Relaxed structures from a DFT study of the reaction Cl* + H* → HCl(g) (recombinative desorption) at the two atoms of one dimer (Ge-Cl and Ge-H) on otherwise H-covered Si(001)-2×1

They can include metastable forms and reference structures, such as a clean host or a free molecule. Learned potentials proposed many of the starting structures, and made any amorphous part.

A slab (ClGe2H47Si110), relaxed in r2SCAN+rVV10 with the first 64 atoms held:
160
Lattice="15.3748 0 0 0 15.3748 0 0 0 25" pbc="T T F"
H 1.922 0.789 6
H 5.766 0.789 6
H 9.609 0.789 6
H 13.453 0.789 6
H 1.922 3.055 6
H 5.766 3.055 6
H 9.609 3.055 6
H 13.453 3.055 6
H 1.922 4.633 6
H 5.766 4.633 6
H 9.609 4.633 6
H 13.453 4.633 6
H 1.922 6.899 6
H 5.766 6.899 6
H 9.609 6.899 6
H 13.453 6.899 6
H 1.922 8.476 6
H 5.766 8.476 6
H 9.609 8.476 6
H 13.453 8.476 6
H 1.922 10.742 6
H 5.766 10.742 6
H 9.609 10.742 6
H 13.453 10.742 6
H 1.922 12.32 6
H 5.766 12.32 6
H 9.609 12.32 6
H 13.453 12.32 6
H 1.922 14.586 6
H 5.766 14.586 6
H 9.609 14.586 6
H 13.453 14.586 6
Si 1.922 1.922 6.968
Si 5.766 1.922 6.968
Si 9.609 1.922 6.968
Si 13.453 1.922 6.968
Si 1.922 5.766 6.968
Si 5.766 5.766 6.968
Si 9.609 5.766 6.968
Si 13.453 5.766 6.968
Si 1.922 9.609 6.968
Si 5.766 9.609 6.968
Si 9.609 9.609 6.968
Si 13.453 9.609 6.968
Si 1.922 13.453 6.968
Si 5.766 13.453 6.968
Si 9.609 13.453 6.968
Si 13.453 13.453 6.968
Si 0 1.922 8.327
Si 3.844 1.922 8.327
Si 7.687 1.922 8.327
Si 11.531 1.922 8.327
Si 0 5.766 8.327
Si 3.844 5.766 8.327
Si 7.687 5.766 8.327
Si 11.531 5.766 8.327
Si 0 9.609 8.327
Si 3.844 9.609 8.327
Si 7.687 9.609 8.327
Si 11.531 9.609 8.327
Si 0 13.453 8.327
Si 3.844 13.453 8.327
Si 7.687 13.453 8.327
Si 11.531 13.453 8.327
Si 3.876 0 9.684
Si 7.654 0 9.684
Si 11.565 0 9.684
Si 15.343 0 9.684
Si 3.874 3.842 9.681
Si 7.655 3.844 9.684
Si 11.564 3.843 9.684
Si 15.343 3.843 9.683
Si 3.877 7.687 9.685
Si 7.656 7.687 9.686
Si 11.563 7.687 9.687
Si 15.341 7.687 9.685
Si 3.874 11.532 9.681
Si 7.655 11.531 9.685
Si 11.564 11.531 9.684
Si 15.343 11.532 9.683
Si 1.922 0 10.958
Si 9.609 0 10.956
Si 1.922 3.844 10.959
Si 9.61 3.843 10.959
Si 1.922 7.687 10.96
Si 9.61 7.687 10.966
Si 1.922 11.531 10.959
Si 9.61 11.531 10.959
Si 5.765 0 11.126
Si 13.454 0 11.125
Si 5.761 3.838 11.12
Si 13.456 3.841 11.123
Si 5.767 7.687 11.127
Si 13.452 7.687 11.13
Si 5.761 11.536 11.12
Si 13.456 11.534 11.123
Si 1.922 1.922 12.274
Si 9.609 1.921 12.274
Si 1.923 5.765 12.275
Si 9.615 5.764 12.282
Si 1.923 9.61 12.275
Si 9.615 9.611 12.282
Si 1.922 13.453 12.274
Si 9.609 13.454 12.273
Si 5.764 1.921 12.528
Si 13.454 1.921 12.527
Si 5.753 5.758 12.52
Si 13.46 5.759 12.526
Si 5.753 9.617 12.52
Si 13.46 9.616 12.525
Si 5.764 13.454 12.528
Si 13.454 13.454 12.527
Si 0.11 1.922 13.768
Si 3.734 1.922 13.769
Si 7.797 1.916 13.766
Si 11.422 1.916 13.765
Si 7.78 5.713 13.752
Si 11.435 5.737 13.769
Si 0.112 5.765 13.769
Si 3.732 5.765 13.773
Si 0.112 9.61 13.769
Si 3.732 9.61 13.772
Si 11.434 9.638 13.77
Si 7.78 9.661 13.752
Si 0.11 13.453 13.768
Si 3.734 13.453 13.769
Si 7.797 13.459 13.766
Si 11.422 13.459 13.765
Si 0.718 0 14.988
Si 3.126 0 14.988
Si 8.405 0 14.987
Si 10.813 0 14.988
Si 0.718 3.843 14.989
Si 3.126 3.842 14.991
Si 8.406 3.824 15
Si 10.815 3.828 14.995
Si 0.72 7.687 14.988
Si 3.13 7.687 14.994
Ge 8.385 7.687 14.96
Ge 10.88 7.687 15.034
Si 0.718 11.532 14.989
Si 3.127 11.532 14.991
Si 10.814 11.547 14.995
Si 8.406 11.551 15
H 0.182 0 16.381
H 3.662 0.001 16.382
H 7.868 -0.001 16.38
H 11.351 0 16.38
H 0.18 3.843 16.381
H 3.663 3.842 16.384
H 7.861 3.833 16.388
H 11.355 3.829 16.386
H 0.181 7.687 16.38
H 3.663 7.688 16.387
H 0.18 11.531 16.382
H 3.663 11.534 16.384
H 7.861 11.542 16.388
H 11.354 11.547 16.386
H 11.384 7.687 16.482
Cl 7.532 7.685 16.98
